Relaxed structures: Fm-3m Cu(110) on I4/mmm VNi3(001)

4 cells of Cu(110) on 3 of VNi3(001), with [1-10] along [110]; the film is strained by +3.5% and −2.4% in the plane and −0.8% along its normal. The learned potential PET-MAD placed the film on the substrate, for up to three pairs of terminations. DFT then relaxed up to 6 Å on each side of the interface, with the rest of the substrate held and the rest of the film rigid, and the same atoms of each slab alone.

The interface (Cu40Ni36V12), relaxed in r2SCAN+rVV10:
88
Lattice="3.484 3.484 0 -6.968 3.484 0 0 0 38.4" pbc="T T F"
Ni -3.482 1.743 6.676
Ni 0.002 1.743 6.676
Ni -5.224 3.484 6.676
Ni -1.741 3.484 6.676
Ni 1.743 3.484 6.676
Ni -3.482 5.227 6.676
Ni 0 0 8.33
V -1.741 1.743 8.323
V 1.743 1.743 8.323
Ni -3.484 3.484 8.33
Ni 0 3.484 8.33
V -1.741 5.227 8.323
Ni -3.483 1.741 10.117
Ni 0.001 1.741 10.117
Ni -5.225 3.484 10.117
Ni -1.741 3.484 10.117
Ni 1.743 3.484 10.117
Ni -3.483 5.225 10.117
V 0 0 11.873
Ni -1.742 1.742 11.873
Ni 1.742 1.742 11.873
V -3.484 3.484 11.873
V 0 3.484 11.873
Ni -1.742 5.226 11.873
Ni -3.484 1.742 13.651
Ni 0 1.742 13.651
Ni -5.226 3.484 13.651
Ni -1.742 3.484 13.651
Ni 1.742 3.484 13.651
Ni -3.484 5.226 13.651
V -1.759 1.76 15.402
Ni -0.01 3.496 15.418
V -5.209 5.208 15.402
V -1.742 5.226 15.418
Ni -3.474 6.956 15.418
Ni -3.484 3.484 15.45
Ni 0 1.742 17.143
Ni 1.742 3.484 17.145
Ni -5.221 3.466 17.245
Ni -1.747 3.502 17.246
Ni -3.467 5.22 17.246
Ni -0.017 5.232 17.246
V -0.089 0.083 18.904
Ni -1.718 1.721 18.908
Ni 1.718 1.763 18.907
V 0.089 3.401 18.905
V -3.485 3.484 19.03
Ni -1.742 5.227 19.134
Cu -1.485 3.225 20.771
Cu -5.485 3.746 20.771
Cu 0.263 4.971 20.774
Cu -3.749 5.482 20.773
Cu -0.881 0.877 21.606
Cu 0.876 2.608 21.612
Cu -3.486 3.484 22.144
Cu -1.744 5.227 22.092
Cu -1.244 2.988 23.192
Cu -5.733 3.977 23.192
Cu 0.485 4.723 23.197
Cu -3.977 5.726 23.196
Cu -0.882 0.872 24.428
Cu 0.872 2.606 24.428
Cu -3.491 3.48 24.497
Cu -1.749 5.222 24.48
Cu -1.306 3.037 25.691
Cu -5.677 3.921 25.691
Cu 0.436 4.777 25.695
Cu -3.934 5.665 25.695
Cu -0.879 0.866 26.957
Cu 0.863 2.608 26.957
Cu -3.492 3.479 26.957
Cu -1.75 5.221 26.957
Cu -1.313 3.044 28.185
Cu -5.668 3.915 28.185
Cu 0.429 4.786 28.185
Cu -3.926 5.657 28.185
Cu -0.875 0.87 29.402
Cu 0.867 2.612 29.402
Cu -3.488 3.483 29.402
Cu -1.746 5.225 29.402
Cu -1.312 3.045 30.701
Cu -5.667 3.916 30.701
Cu 0.43 4.787 30.701
Cu -3.925 5.658 30.701
Cu -0.878 0.867 31.806
Cu 0.864 2.609 31.806
Cu -3.491 3.48 31.806
Cu -1.749 5.222 31.806

The strained slab of Fm-3m Cu(110) alone (Cu40), relaxed in r2SCAN+rVV10:
40
Lattice="3.484 3.484 0 -6.968 3.484 0 0 0 24" pbc="T T F"
Cu -1.315 3.045 6.47
Cu -5.67 3.916 6.47
Cu 0.427 4.787 6.47
Cu -3.928 5.658 6.47
Cu -0.88 0.867 7.569
Cu 0.862 2.609 7.569
Cu -3.492 3.48 7.569
Cu -1.75 5.222 7.57
Cu -1.316 3.043 8.875
Cu -5.671 3.915 8.874
Cu 0.426 4.785 8.874
Cu -3.929 5.657 8.874
Cu -0.882 0.864 10.103
Cu 0.86 2.606 10.103
Cu -3.495 3.477 10.103
Cu -1.754 5.219 10.104
Cu -1.32 3.04 11.36
Cu -5.675 3.911 11.36
Cu 0.422 4.782 11.36
Cu -3.933 5.653 11.36
Cu -0.885 0.861 12.616
Cu 0.857 2.603 12.616
Cu -3.498 3.474 12.616
Cu -1.756 5.216 12.616
Cu -1.32 3.039 13.845
Cu -5.675 3.91 13.845
Cu 0.422 4.781 13.845
Cu -3.933 5.652 13.845
Cu -0.882 0.866 15.062
Cu 0.86 2.608 15.062
Cu -3.494 3.479 15.062
Cu -1.752 5.221 15.062
Cu -1.319 3.041 16.361
Cu -5.674 3.912 16.361
Cu 0.423 4.783 16.361
Cu -3.932 5.654 16.361
Cu -0.884 0.862 17.466
Cu 0.858 2.604 17.466
Cu -3.497 3.475 17.466
Cu -1.755 5.217 17.466

The interface (Cu40Ni36V12), relaxed in r2SCAN+rVV10:
88
Lattice="3.484 3.484 0 -6.968 3.484 0 0 0 38.4" pbc="T T F"
V 0.002 0.002 6.7
Ni -1.742 1.743 6.749
Ni 1.742 1.743 6.749
V -3.482 3.486 6.7
V 0.002 3.486 6.7
Ni -1.742 5.227 6.749
Ni -3.483 1.742 8.46
Ni 0 1.742 8.46
Ni -5.226 3.484 8.46
Ni -1.742 3.484 8.46
Ni 1.742 3.484 8.46
Ni -3.483 5.226 8.46
Ni 0.001 0.002 10.244
Ni -3.483 3.486 10.244
Ni 0.001 3.486 10.244
V -1.744 1.743 10.258
V 1.74 1.743 10.258
V -1.744 5.227 10.258
Ni -3.484 1.742 12.013
Ni 0 1.742 12.013
Ni -5.226 3.484 12.013
Ni -1.742 3.484 12.013
Ni 1.742 3.484 12.013
Ni -3.484 5.226 12.013
V 0 0 13.79
Ni -1.742 1.742 13.79
Ni 1.742 1.742 13.79
V -3.484 3.484 13.79
V 0 3.484 13.79
Ni -1.742 5.226 13.79
Ni -5.237 3.498 15.543
Ni -1.731 3.471 15.543
Ni -3.497 5.238 15.544
Ni 0.013 5.215 15.544
Ni 0 1.742 15.562
Ni 1.742 3.484 15.56
V -1.742 5.226 17.248
Ni -3.484 3.485 17.283
Ni -0.023 0.024 17.383
V -1.738 1.736 17.379
V 1.738 1.748 17.38
Ni 0.023 3.461 17.382
Ni -3.537 1.78 18.98
Ni -5.184 3.436 18.98
Ni -1.785 3.533 18.98
Ni -3.432 5.189 18.981
Ni -0.001 1.743 19.159
Ni 1.741 3.485 19.161
Cu -0.229 3.711 20.749
Cu -3.257 6.744 20.749
Cu -1.991 1.988 20.771
Cu -4.98 4.982 20.771
Cu -4.357 2.612 21.533
Cu -2.614 4.358 21.526
Cu -0.001 1.743 22.114
Cu 1.741 3.485 22.116
Cu -2.249 2.251 23.165
Cu -0.508 3.99 23.162
Cu -4.723 4.719 23.164
Cu -2.981 6.464 23.162
Cu -4.354 2.616 24.408
Cu -2.618 4.354 24.409
Cu -0.003 1.743 24.475
Cu 1.739 3.485 24.475
Cu -2.187 2.186 25.676
Cu -0.449 3.933 25.673
Cu -4.787 4.784 25.675
Cu -3.041 6.521 25.673
Cu -0.002 1.743 26.942
Cu -4.357 2.614 26.942
Cu 1.74 3.485 26.942
Cu -2.615 4.356 26.942
Cu -2.179 2.18 28.171
Cu -0.437 3.922 28.171
Cu -4.792 4.793 28.171
Cu -3.05 6.535 28.171
Cu 0.002 1.748 29.388
Cu -4.353 2.619 29.388
Cu 1.744 3.49 29.388
Cu -2.611 4.361 29.388
Cu -2.178 2.181 30.687
Cu -0.435 3.923 30.687
Cu -4.79 4.794 30.687
Cu -3.048 6.536 30.687
Cu -0.001 1.745 31.792
Cu -4.356 2.616 31.792
Cu 1.741 3.487 31.792
Cu -2.614 4.358 31.792
